Relaxed crystal structures

Lu4SnN3 (P63/mmc), relaxed in r2SCAN:
{"group": "P6_3/mmc", "cell": {"a": 3.393, "c": 25.721}, "sites": [["Lu", "4e", 0, 0, 0.154], ["Lu", "4f", "1/3", "2/3", 0.0512], ["Sn", "2c", "1/3", "2/3", 0.25], ["N", "2a", 0, 0, 0], ["N", "4f", "1/3", "2/3", 0.608]]}

Lu4AlN3 (P63/mmc), relaxed in r2SCAN:
{"group": "P6_3/mmc", "cell": {"a": 3.359, "c": 25.857}, "sites": [["Lu", "4e", 0, 0, 0.1553], ["Lu", "4f", "1/3", "2/3", 0.0516], ["Al", "2c", "1/3", "2/3", 0.25], ["N", "2a", 0, 0, 0], ["N", "4f", "1/3", "2/3", 0.6074]]}

Hf4SnN3 (P63/mmc), relaxed in r2SCAN:
{"group": "P6_3/mmc", "cell": {"a": 3.222, "c": 25.067}, "sites": [["Sn", "2c", "1/3", "2/3", 0.25], ["Hf", "4e", 0, 0, 0.1543], ["Hf", "4f", "1/3", "2/3", 0.0538], ["N", "2a", 0, 0, 0], ["N", "4f", "1/3", "2/3", 0.6023]]}
